Relaxed structures: amorphous SiO2/HfO2 with an oxide layer of 75% Ga and 25% Po

Each slab has the added oxide between SiO2 below and HfO2 above. Learned potentials melted, quenched and relaxed it. DFT then relaxed only its middle, for up to 12 steps.

A slab (Ga6Hf24O109Po2Si24), relaxed in r2SCAN:
165
Lattice="10.5 0 0 0 10.5 0 0 0 29" pbc="T T F"
O 1.678 7.81 5.33
O 2.26 10.498 5.563
O 1.025 2.388 5.773
O 1.518 5.007 5.828
O 9.948 6.637 5.795
O 4.038 8.484 5.982
O 7.526 5.428 6.101
Si 1.042 6.544 6.112
Si 2.509 8.99 6.088
Si 2.102 1.363 6.438
O 3.497 2.172 6.428
O 5.747 3.474 6.503
Si 0.705 3.779 6.548
O 9.637 4.157 6.521
O 5.216 6.1 6.463
O 5.687 0.768 6.588
Si 9.001 5.64 6.65
Si 6.244 4.941 6.949
Si 4.978 2.168 7.043
Si 4.938 7.596 6.991
O 6.199 8.6 7.263
O 2.074 9.091 7.641
O 1.365 6.654 7.711
Si 6.011 10.142 7.729
O 1.629 1.094 7.987
O 8.922 6.267 8.142
O 0.963 3.523 8.15
O 7.383 0.137 8.397
O 9.574 1.588 8.446
O 4.189 7.248 8.359
O 6.573 4.87 8.556
Si 1.471 7.997 8.636
O 4.911 2.234 8.686
Si 0.591 2.062 8.79
O 4.709 10.22 8.755
O 10.448 8.305 9.063
Si 8.236 1.189 9.265
O 7.421 2.536 9.588
Si 4.566 1.026 9.732
Ga 9.061 5.535 9.785
Si 4.005 7.35 9.925
Si 5.798 5.105 9.979
O 2.441 7.81 9.989
O 4.363 5.797 10.307
O 8.007 8.441 10.253
O 3.161 1.143 10.423
O 0.807 1.934 10.381
O 9.474 4.012 10.536
Si 9.642 8.32 10.48
O 6.97 6.086 10.634
O 5.268 8.153 10.607
O 8.453 0.597 10.747
O 5.593 3.768 10.834
O 5.679 1.135 10.925
Si 6.587 2.472 10.98
Si 6.782 7.708 11.028
O 9.78 6.774 11.057
Si 2.115 1.93 11.386
O 10.199 9.461 11.483
O 2.479 3.476 11.693
Si 9.252 0.183 12.11
Ga 9.24 3.217 12.151
O 7.38 2.847 12.33
O 6.973 7.746 12.607
O 1.993 1.054 12.721
O 9.821 1.563 12.718
O 1.526 6.237 12.822
Ga 10.193 6.246 12.97
Ga 2.283 4.556 13.122
O 8.314 9.94 13.203
Po 5.603 4.545 13.433
O 9.543 4.555 13.408
Si 7.997 8.421 13.726
O 4.732 2.752 13.753
O 3.815 5.445 13.818
O 9.364 7.608 13.767
O 4.102 8.554 13.77
Ga 1.933 1.577 14.427
O 1.824 3.426 14.542
Hf 2.658 7.322 14.476
O 5.84 0.44 14.558
Si 4.967 1.699 15.001
O 7.076 8.4 15.057
O 1.458 8.819 15.072
O 6.403 4.418 15.185
Hf 5.249 9.14 15.228
O 3.471 1.057 15.376
O 1.45 6.062 15.424
O 0.719 0.843 15.634
Po 8.525 3.895 15.571
O 8.499 5.838 15.788
Ga 1.399 4.421 16.086
O 4.032 7.501 16.085
Si 0.986 9.804 16.195
O 5.315 2.249 16.497
O 10.429 3.449 16.66
O 10.176 9.676 17.161
O 5.206 9.978 17.227
O 2.639 4.827 17.438
O 2.164 10.155 17.372
Hf 3.976 1.229 17.633
O 2.293 2.317 17.627
O 7.923 4.045 17.572
O 5.74 5.718 17.724
Hf 7.778 6.301 17.684
Hf 0.464 1.492 17.767
Hf 3.851 6.467 17.796
O 9.726 6.557 17.889
O 1.922 7.382 18.06
O 9.078 1.409 18.343
O 7.466 8.232 18.384
Si 0.517 6.848 18.735
O 4.274 2.774 19.017
Hf 5.811 9.305 19.036
Hf 9.198 9.732 19.008
Hf 5.834 4.09 19.138
O 4.147 8.051 19.071
Hf 2.378 3.794 19.158
Hf 2.262 9.136 19.174
O 0.495 2.917 19.29
Hf 8.898 3.32 19.256
O 3.924 0.097 19.463
O 0.611 0.185 19.497
O 3.966 5.273 19.606
O 7.59 5.391 19.577
O 0.836 5.515 19.59
O 0.276 8.237 19.562
O 7.401 10.454 19.614
O 7.152 2.72 19.725
O 2.238 4.228 21.226
O 5.74 4.228 21.227
O 9.24 4.23 21.229
O 2.24 9.478 21.215
O 5.737 9.481 21.215
O 9.24 9.484 21.213
O 2.238 1.504 21.409
O 5.739 1.505 21.413
O 9.239 1.509 21.411
O 2.24 6.752 21.42
O 5.74 6.753 21.419
O 9.24 6.755 21.409
Hf 0.488 0.39 21.697
Hf 3.988 0.388 21.695
Hf 7.489 0.391 21.696
Hf 0.488 5.638 21.71
Hf 3.989 5.638 21.711
Hf 7.49 5.637 21.711
Hf 2.239 2.97 22.805
Hf 5.739 2.97 22.807
Hf 9.239 2.971 22.809
Hf 2.24 8.227 22.802
Hf 5.74 8.227 22.801
Hf 9.24 8.225 22.796
O 0.489 1.821 23.227
O 3.987 1.822 23.225
O 7.489 1.822 23.229
O 0.49 4.264 23.182
O 3.988 4.264 23.18
O 7.488 4.263 23.183
O 0.484 7.077 23.231
O 3.99 7.077 23.234
O 7.493 7.078 23.231
O 0.488 9.516 23.167
O 3.987 9.518 23.169
O 7.486 9.517 23.165

A slab (Ga6Hf24O109Po2Si24), relaxed in r2SCAN:
165
Lattice="10.5 0 0 0 10.5 0 0 0 29" pbc="T T F"
O 0.426 2.668 5.212
O 3.056 2.138 5.335
O 5.72 2.302 5.277
O 8.345 2.953 5.365
O 6.562 4.777 5.843
Si 6.883 3.196 5.973
Si 4.426 1.811 6.125
Si 9.728 3.36 6.073
Si 1.737 2.535 6.168
O 10.031 4.957 6.198
O 4.343 6.039 6.167
O 3.531 8.483 6.246
O 1.696 6.511 6.346
O 4.562 0.267 6.502
Si 3.181 6.99 6.747
O 1.871 3.975 6.937
Si 5.746 5.693 6.892
Si 0.891 5.282 7.038
O 1.403 1.349 7.244
O 6.633 6.939 7.38
Si 4.098 9.515 7.368
O 4.299 2.592 7.548
O 6.863 2.815 7.567
O 9.836 2.84 7.627
O 9.449 0.381 8.102
Si 0.095 1.511 8.2
O 5.412 4.876 8.253
O 5.341 8.984 8.258
Si 5.512 3.273 8.367
O 3.284 7.019 8.382
O 7.892 8.933 8.429
O 2.936 9.624 8.52
O 0.522 5.616 8.576
Si 6.588 8.017 8.584
Si 8.348 10.29 9.145
O 6.99 0.701 9.252
O 0.947 8.094 9.253
Si 2.579 8.229 9.257
O 0.601 1.793 9.684
Si 0.345 6.675 9.765
O 5.51 2.731 9.872
O 9.274 6.579 10.143
O 6.497 7.604 10.184
Si 6.182 1.361 10.463
O 3.135 7.97 10.746
O 8.842 10.132 10.651
O 5.053 0.401 11.128
O 1.176 6.29 11.094
O 2.764 1.507 11.25
Si 1.185 1.775 11.19
Po 8.438 5.215 11.383
O 7.213 1.9 11.633
O 0.931 3.3 11.746
Si 2.561 6.813 11.76
Si 6.56 7.732 11.832
O 3.415 5.424 11.901
Ga 9.038 0.788 12.039
O 0.363 0.741 12.076
Si 3.861 0.793 12.201
O 6.01 4.389 12.188
O 7.806 6.773 12.35
O 5.267 6.968 12.406
Si 4.851 5.437 12.653
O 6.737 9.023 12.741
O 9.836 5.107 12.806
Ga 6.181 2.713 13.028
O 3.117 10.096 12.998
Si 0.104 3.659 13.074
O 4.57 1.838 13.243
O 9.375 2.617 13.247
O 2.4 7.539 13.181
O 8.215 0.469 13.604
Si 2.365 8.989 13.952
O 4.675 5.128 14.225
O 0.949 3.768 14.442
O 0.881 9.18 14.525
Hf 7.415 9.493 14.601
O 6.923 2.802 14.68
Ga 8.619 1.877 14.833
O 8.645 8.147 15.121
O 3.262 8.877 15.29
O 5.734 9.846 15.641
Si 4.641 5.789 15.699
O 5.23 7.292 15.754
O 0.153 6.337 15.915
O 8.84 0.411 16.004
Hf 10.37 8.254 16.03
Po 4.055 2.503 16.135
O 8.915 3.386 16.056
Hf 0.077 4.453 16.072
Si 4.625 8.769 16.104
O 3.152 5.574 16.253
O 2.719 1.128 16.505
Ga 7.07 3.535 16.555
O 5.704 4.916 16.59
O 5.905 2.017 16.95
O 0.838 9.582 17.605
O 4.305 8.954 17.682
O 0.966 4.064 17.755
O 3.75 3.486 17.895
O 9.426 8.264 17.881
Hf 9.352 0.103 17.968
O 7.481 9.62 18.037
O 7.411 4.245 18.238
Hf 2.579 5.364 18.203
Hf 2.236 0.368 18.424
O 0.37 1.44 18.441
Hf 6.205 0.553 18.525
O 1.541 6.934 18.514
O 4.211 0.897 18.626
O 8.089 1.56 18.604
Ga 5.965 5.401 18.639
O 4.19 6.289 18.857
O 6.367 7.115 19.147
Hf 0.429 8.19 19.484
Hf 4.401 8.179 19.528
Hf 7.946 8.217 19.522
Hf 0.701 3.06 19.593
Hf 4.194 2.658 19.745
Ga 7.686 3.059 19.719
O 2.319 1.752 19.942
O 2.486 9.313 19.861
O 6.072 1.898 19.985
O 2.379 4.33 20.008
O 9.442 7.035 20.044
O 5.871 9.522 20.029
O 9.471 9.771 19.989
O 9.416 3.819 20.052
O 5.629 4.33 20.09
O 0.655 3.129 21.7
O 4.158 3.129 21.697
O 7.665 3.127 21.7
O 0.655 8.38 21.689
O 4.157 8.381 21.69
O 7.66 8.376 21.692
O 0.655 0.407 21.884
O 4.159 0.407 21.886
O 7.658 0.404 21.881
O 0.653 5.654 21.892
O 4.155 5.653 21.893
O 7.658 5.653 21.892
Hf 2.403 4.54 22.183
Hf 5.906 4.542 22.184
Hf 9.405 4.536 22.187
Hf 2.405 9.793 22.17
Hf 5.907 9.79 22.174
Hf 9.406 9.787 22.17
Hf 0.655 1.872 23.279
Hf 4.158 1.876 23.279
Hf 7.659 1.869 23.279
Hf 0.654 7.128 23.276
Hf 4.154 7.129 23.276
Hf 7.656 7.126 23.279
O 2.402 8.42 23.642
O 5.902 8.422 23.648
O 9.406 8.419 23.648
O 2.406 0.726 23.699
O 5.91 0.725 23.702
O 9.405 0.721 23.7
O 2.408 3.167 23.654
O 5.905 3.167 23.654
O 9.407 3.164 23.662
O 2.403 5.979 23.707
O 5.905 5.981 23.706
O 9.403 5.977 23.709

A slab (Ga6Hf24O109Po2Si24), relaxed in r2SCAN:
165
Lattice="10.5 0 0 0 10.5 0 0 0 29" pbc="T T F"
O 8.34 2.939 5.247
O 9.342 5.638 5.486
O 2.795 9.296 5.677
O 4.373 0.968 5.835
O 0.444 3.66 5.845
O 0.24 7.899 5.811
Si 9.357 4.074 5.933
O 2.63 5.498 5.952
O 7.881 7.636 6.208
O 5.598 9.187 6.257
O 5.832 3.13 6.375
Si 9.432 7.019 6.354
Si 4.148 9.952 6.383
O 2.979 3.093 6.452
O 5.072 6.774 6.545
Si 1.805 4.212 6.577
Si 1.552 8.604 6.55
Si 4.413 2.364 6.684
Si 7.42 2.819 6.655
Si 6.339 7.835 6.822
Si 3.541 6.37 7
O 8.438 3.956 7.331
O 2.469 7.542 7.415
O 0.802 9.751 7.414
O 7.462 1.465 7.589
O 9.897 6.681 7.894
O 1.189 4.68 8.034
O 3.784 10.035 7.975
O 4.423 2.023 8.272
O 3.766 5.393 8.275
O 6.7 7.83 8.399
O 9.77 1.144 8.639
Si 0.62 0.262 8.653
O 1.883 1.278 8.653
Si 3.447 0.871 8.837
Si 0.252 5.694 8.895
Si 8.202 1.289 9.043
O 1.112 6.749 9.733
O 7.201 2.272 9.84
Si 4.274 5.335 9.837
O 9.792 4.951 9.929
Si 6.576 7.511 9.995
O 0.814 9.875 9.972
O 5.389 6.447 10.076
O 8.22 0.028 10.155
O 4.863 3.858 10.194
O 7.246 4.677 10.22
O 3.724 0.625 10.382
Si 6.367 3.406 10.639
O 8.016 6.979 10.633
Si 8.512 5.419 10.814
O 3.125 5.737 10.927
O 6.029 8.731 10.916
Si 1.816 6.66 11.168
Si 1.01 9.55 11.52
O 1.906 8.2 11.67
Si 8.652 0.07 11.753
Si 3.472 0.75 11.963
O 9.99 9.632 12.109
O 9.03 1.578 12.183
O 6.468 3.054 12.205
O 1.996 0.078 12.338
O 8.863 4.753 12.28
O 0.89 6.011 12.298
Si 5.937 9.356 12.411
O 3.328 2.252 12.476
O 4.744 10.45 12.576
O 7.407 10.013 12.665
Ga 8.135 3.019 12.873
Po 0.467 4.305 13.303
O 5.569 8.237 13.546
Ga 3.494 2.861 14.156
O 9.292 3.335 14.322
O 5.01 3.809 14.377
O 2.27 4.216 14.542
O 0.269 5.519 14.867
O 3.824 6.617 14.859
Si 4.661 7.985 14.87
O 8.309 6.761 15.026
O 1.449 7.743 15.06
O 3.742 9.296 15.229
Po 1.678 9.741 15.239
O 3.04 1.537 15.374
O 7.091 2.524 15.409
Ga 10.002 7.158 15.515
O 9.934 9.034 15.589
Si 5.869 3.519 15.659
Hf 2.205 5.928 15.76
Ga 8.81 2.678 15.936
O 9.689 1.095 16.191
O 5.714 7.829 16.166
Ga 7.142 6.55 16.311
O 6.259 4.899 16.516
Ga 8.77 9.981 16.568
O 4.911 2.903 16.848
O 0.393 6.572 17.136
O 1.666 10.498 17.248
Hf 3.271 1.631 17.331
O 7.136 9.79 17.41
O 3.133 5.351 17.508
O 1.545 2.84 17.685
O 9.112 3.076 17.73
O 3.163 8.119 17.726
O 8.116 6.723 17.924
Hf 5.144 8.714 18.003
Hf 0.037 1.436 18.151
Hf 4.903 4.526 18.23
O 4.131 0.014 18.267
O 9.576 10.144 18.314
O 5.278 6.637 18.608
O 3.877 2.808 18.973
Hf 10.206 6.678 18.991
Hf 2.896 6.732 19.245
Hf 2.384 9.716 19.215
O 6.998 1.442 19.343
Hf 8.008 3.122 19.446
O 6.555 4.561 19.409
Hf 7.853 10.109 19.384
O 1.71 1.169 19.487
O 1.257 5.354 19.496
O 1.242 8.045 19.474
Hf 2.143 3.522 19.563
Hf 7.15 6.644 19.638
O 6.464 8.63 19.6
O 9.529 1.712 19.938
O 9.071 5.133 19.926
O 9.011 8.151 19.943
O 3.776 4.972 19.997
O 3.871 8.482 20.001
O 2.715 3.202 21.582
O 7.967 3.202 21.572
O 2.717 6.701 21.583
O 7.968 6.702 21.572
O 2.715 10.204 21.583
O 7.966 10.203 21.573
O 5.241 3.197 21.777
O 10.494 3.199 21.773
O 5.242 6.697 21.776
O 10.495 6.699 21.771
O 5.241 10.198 21.777
O 10.493 10.197 21.774
Hf 4.128 1.448 22.069
Hf 9.38 1.448 22.057
Hf 4.128 4.947 22.069
Hf 9.38 4.948 22.057
Hf 4.13 8.447 22.068
Hf 9.381 8.447 22.057
Hf 1.463 3.197 23.165
Hf 6.717 3.197 23.159
Hf 1.463 6.697 23.165
Hf 6.717 6.697 23.158
Hf 1.463 10.197 23.165
Hf 6.717 10.196 23.159
O 2.758 1.451 23.542
O 8.01 1.45 23.529
O 2.757 4.948 23.541
O 8.01 4.95 23.528
O 2.758 8.45 23.539
O 8.009 8.449 23.527
O 0.317 1.448 23.585
O 5.571 1.447 23.59
O 0.316 4.949 23.587
O 5.57 4.947 23.59
O 0.316 8.446 23.587
O 5.57 8.447 23.59

A slab (Ga6Hf24O109Po2Si24), relaxed in r2SCAN:
165
Lattice="10.5 0 0 0 10.5 0 0 0 29" pbc="T T F"
O 6.88 1.986 5.361
O 9.453 3.037 5.351
O 0.9 5.006 5.455
O 8.8 5.603 5.576
O 7.811 8.13 5.596
O 8.746 0.333 5.734
O 3.539 5.602 5.753
Si 8.409 1.913 5.937
O 6.226 5.941 5.855
O 4.389 0.881 6.014
Si 9.922 4.499 5.971
O 1.839 7.519 5.965
O 4.967 3.49 6.06
Si 2.026 5.938 6.218
Si 7.684 6.596 6.198
Si 5.539 1.998 6.284
O 10.185 8.838 6.284
Si 8.664 9.329 6.345
O 2.057 10.131 6.266
Si 4.941 5.082 6.371
Si 1.22 8.806 6.708
Si 3.386 0.126 7.055
O 8.416 2.32 7.508
O 10.035 4.465 7.6
O 3.985 9.291 7.741
O 5.978 1.661 7.83
O 1.813 5.718 7.819
O 7.998 6.759 7.812
O 8.048 9.364 7.865
O 4.933 5.23 7.974
O 3.024 1.074 8.299
O 1.264 8.725 8.329
O 1.68 3.224 8.397
Si 0.859 4.606 8.514
O 5.887 7.891 8.523
Si 7.259 2.281 8.624
Si 7.469 8.053 8.664
Si 4.512 8.521 9.042
Si 2.776 2.36 9.174
O 6.732 3.724 9.179
Si 5.22 4.326 9.296
O 4.151 3.122 9.373
O 3.292 7.666 9.642
O 7.723 1.337 9.779
Si 1.822 8.358 9.778
O 0.571 4.826 10.082
O 10.305 0.863 10.242
O 5.013 9.56 10.223
O 7.751 7.939 10.274
O 0.876 7.313 10.533
O 2.233 1.857 10.619
O 1.887 9.724 10.644
O 4.953 5.081 10.692
Si 8.843 1.062 10.926
Si 1.215 0.652 10.99
Si 1.073 5.866 11.217
Ga 6.377 10.132 11.229
O 8.203 10.194 11.453
O 2.578 5.578 11.699
Si 7.677 7.694 11.909
O 5.899 1.258 12.004
O 8.829 2.248 12.001
Si 4.036 4.943 12.046
O 7.253 6.163 12.172
O 0.086 5.772 12.512
O 1.039 0.733 12.597
O 3.664 3.468 12.642
O 9.098 7.933 12.632
O 6.608 8.745 12.706
Ga 7.364 2.088 13.123
Po 4.128 1.448 13.221
O 4.899 5.693 13.176
O 6.706 3.752 13.328
Si 10.318 7.165 13.345
O 1.175 8.015 13.271
Si 6.495 5.344 13.389
Ga 1.325 9.768 13.64
Po 1.075 3.235 13.931
O 3.116 9.999 14.017
O 8.077 0.697 14.185
O 5.582 1.129 14.527
Hf 6.725 9.699 14.643
O 6.946 5.971 14.777
O 9.936 7.022 14.935
O 9.983 2.662 15.02
O 1.295 4.908 14.96
O 0.086 9.844 15.017
O 2.314 2.145 15.074
O 5.062 8.968 15.363
Si 3.6 9.595 15.564
Hf 9.495 0.894 15.754
O 7.809 8.56 15.887
Ga 8.047 6.678 15.954
O 2.442 8.6 16.084
Hf 0.544 8.147 16.258
O 3.63 0.427 16.452
Ga 0.532 4.945 16.609
O 9.174 5.318 16.692
O 7.803 0.507 16.786
O 0.394 0.74 17.241
Hf 2.258 1.561 17.364
O 1.269 6.515 17.375
O 1.182 3.47 17.529
O 7.079 6.685 17.692
O 9.883 8.737 17.716
O 6.399 3.301 17.795
Hf 7.692 9.138 18.043
O 5.813 9.944 18.036
O 8.946 2.786 18.191
Hf 7.928 4.679 18.215
Ga 7.578 1.54 18.387
O 2.388 10.338 18.583
O 3.777 1.96 18.745
O 4.058 5.4 18.909
O 8.707 0.036 19.096
Hf 2.302 6.694 19.138
Hf 5.069 3.405 19.242
Hf 5.575 6.818 19.219
O 3.979 8.117 19.182
Hf 0.313 10.151 19.153
Hf 4.332 10.274 19.213
Hf 0.094 3.448 19.307
O 9.274 4.925 19.522
O 0.927 1.585 19.706
O 6.303 1.638 19.737
O 6.49 5.011 19.75
O 6.824 8.342 19.745
O 1.248 8.362 19.735
O 1.457 4.997 19.771
O 5.247 3.248 21.38
O 10.496 3.244 21.372
O 5.247 6.748 21.379
O 10.495 6.747 21.372
O 10.497 10.248 21.376
O 5.248 10.251 21.38
O 2.527 3.25 21.567
O 7.776 3.251 21.574
O 2.526 6.748 21.572
O 7.776 6.752 21.579
O 2.528 10.247 21.571
O 7.778 10.253 21.574
Hf 1.412 1.498 21.853
Hf 6.662 1.501 21.863
Hf 1.414 4.997 21.854
Hf 6.664 5 21.864
Hf 1.414 8.498 21.856
Hf 6.665 8.502 21.862
Hf 3.998 3.248 22.963
Hf 9.252 3.248 22.961
Hf 4.001 6.747 22.964
Hf 9.254 6.748 22.964
Hf 4 10.248 22.963
Hf 9.251 10.25 22.963
O 0.05 1.499 23.332
O 5.298 1.498 23.34
O 0.05 4.996 23.329
O 5.298 4.999 23.338
O 0.05 8.493 23.332
O 5.298 8.498 23.335
O 2.855 1.5 23.379
O 8.107 1.501 23.388
O 2.855 4.998 23.384
O 8.109 4.999 23.39
O 2.856 8.499 23.386
O 8.108 8.504 23.389

A slab (Ga6Hf24O109Po2Si24), relaxed in r2SCAN:
165
Lattice="10.5 0 0 0 10.5 0 0 0 29" pbc="T T F"
O 8.882 0.385 5.056
O 0.942 1.291 5.149
O 3.593 0.827 5.283
O 0.524 9.231 5.278
O 6.196 0.616 5.368
O 0.556 6.672 5.51
Si 10.387 0.167 5.635
O 7.774 2.646 5.848
O 2.601 3.229 5.791
Si 7.65 1.052 5.901
Si 2.325 1.642 5.892
O 9.667 4.363 6.007
O 2.803 8.039 6.014
Si 1.197 8.036 6.131
O 5.389 7.23 6.198
Si 4.857 0.524 6.266
O 7.023 5.058 6.271
Si 8.195 3.984 6.628
O 4.294 5.002 6.602
Si 0.125 5.529 6.576
Si 5.708 5.776 6.859
Si 4.173 8.086 6.875
Si 2.924 4.26 7.006
O 4.696 9.592 6.967
O 10.269 0.291 7.246
O 1.544 5.079 7.236
O 7.701 0.554 7.453
O 2.305 1.253 7.495
O 4.858 1.587 7.524
O 9.619 6.216 7.67
O 0.794 8.129 7.728
O 8.339 3.732 8.224
O 8.791 8.791 8.15
Si 8.999 10.402 8.156
Si 3.509 1.893 8.401
O 3.242 3.494 8.411
O 5.988 5.991 8.447
O 3.883 7.493 8.369
Si 9.894 7.629 8.406
Si 4.868 6.684 9.438
O 10.295 2.567 9.629
O 9.102 0.314 9.695
Si 9.004 3.564 9.672
O 3.505 1.451 9.933
O 10.103 7.413 9.989
O 9.652 4.887 10.327
O 3.925 5.682 10.252
Si 10.289 1.147 10.401
O 1.14 0.299 10.548
O 5.733 7.55 10.51
O 7.869 2.967 10.632
Si 10.203 6.192 11.033
O 5.325 2.611 11.244
Si 3.814 2.12 11.371
O 1.244 6.096 11.632
Ga 3.062 5.195 11.714
Si 6.739 3.137 11.789
O 2.887 3.378 11.896
O 7.698 8.621 11.932
O 9.988 1.304 12.004
Si 6.141 8.089 11.977
O 6.656 4.663 12.201
O 5.211 9.399 12.193
O 9.299 6.544 12.348
Ga 0.969 10.264 12.279
O 3.557 0.907 12.436
O 2.508 9.019 12.358
O 10.442 8.744 12.566
Si 8.961 8.108 12.78
Si 3.843 9.867 12.864
O 7.121 2.193 13.037
Ga 1.725 7.421 12.973
Ga 8.714 1.458 13.287
O 3.204 6.213 13.295
O 5.982 7.123 13.261
Ga 6.603 5.483 13.784
O 1.218 0.524 13.982
O 8.637 10.385 14.116
Po 1.25 3.064 14.417
O 8.615 7.91 14.381
O 9.674 2.536 14.493
O 3.864 9.615 14.461
O 8.171 5.341 14.722
O 1.21 7.303 14.712
O 5.169 4.636 14.804
O 4.345 1.932 14.991
O 0.28 4.705 15.121
Hf 3.623 6.215 15.405
Hf 9.903 6.613 15.37
O 2.917 4.174 15.507
Si 4.396 3.413 15.561
Ga 4.452 0.258 15.729
Hf 8.201 9.531 15.768
Hf 8.826 3.783 15.87
Po 1.013 10.451 15.927
O 1.432 1.97 16.162
O 7.034 3.063 16.266
O 6.174 10.296 16.269
O 5.269 6.726 16.399
O 9.824 8.331 16.548
O 9.285 0.461 16.809
O 9.216 5.589 17.001
O 2.594 6.548 17.045
O 2.98 10.389 16.995
O 4.604 3.283 17.215
O 9.862 3.146 17.504
O 7.519 8.474 17.541
Si 6.245 3.201 17.678
Hf 6.303 6.79 18.109
O 6.547 4.692 18.256
Hf 6.384 10.183 18.316
O 6.44 1.751 18.391
O 0.409 9.928 18.648
Hf 9.751 1.458 18.733
Hf 9.459 8.376 18.668
O 5.268 8.516 18.698
Hf 9.768 4.876 18.825
Hf 2.846 3.199 18.941
O 0.287 6.882 18.881
O 1.273 4.542 19.005
Hf 2.289 6.488 18.951
Hf 2.383 10.396 19.048
O 3.854 1.388 19.123
O 1.268 1.76 19.071
O 3.818 5.003 19.148
O 8.179 6.7 19.218
O 8.22 10.251 19.207
O 2.804 8.443 19.385
O 8.647 3.16 19.483
O 5.811 6.67 20.272
O 5.823 10.255 20.376
O 5.791 3.224 20.518
Hf 4.593 8.425 20.756
O 9.313 8.484 20.828
O 9.387 1.277 20.858
O 3.321 3.187 20.937
O 9.334 5.086 20.883
Hf 4.885 1.486 21.01
Hf 4.875 4.966 20.991
O 3.384 6.663 20.997
O 3.369 10.265 20.981
Hf 7.786 3.212 21.266
Hf 7.785 6.715 21.266
Hf 7.786 10.213 21.269
O 6.896 1.463 21.891
O 0.871 3.203 21.922
O 6.897 4.963 21.884
O 0.87 6.709 21.925
O 6.895 8.463 21.893
O 0.87 10.207 21.934
Hf 10.308 1.461 22.639
Hf 10.309 4.961 22.626
Hf 10.308 8.461 22.634
O 3.948 1.459 22.812
O 3.95 4.963 22.811
O 3.952 8.461 22.822
Hf 2.622 3.208 22.859
Hf 2.623 6.71 22.861
Hf 2.623 10.207 22.864
O 9.094 3.211 22.985
O 9.092 6.705 22.981
O 9.091 10.207 22.992
O 1.582 1.461 23.708
O 1.583 4.956 23.699
O 1.581 8.456 23.706
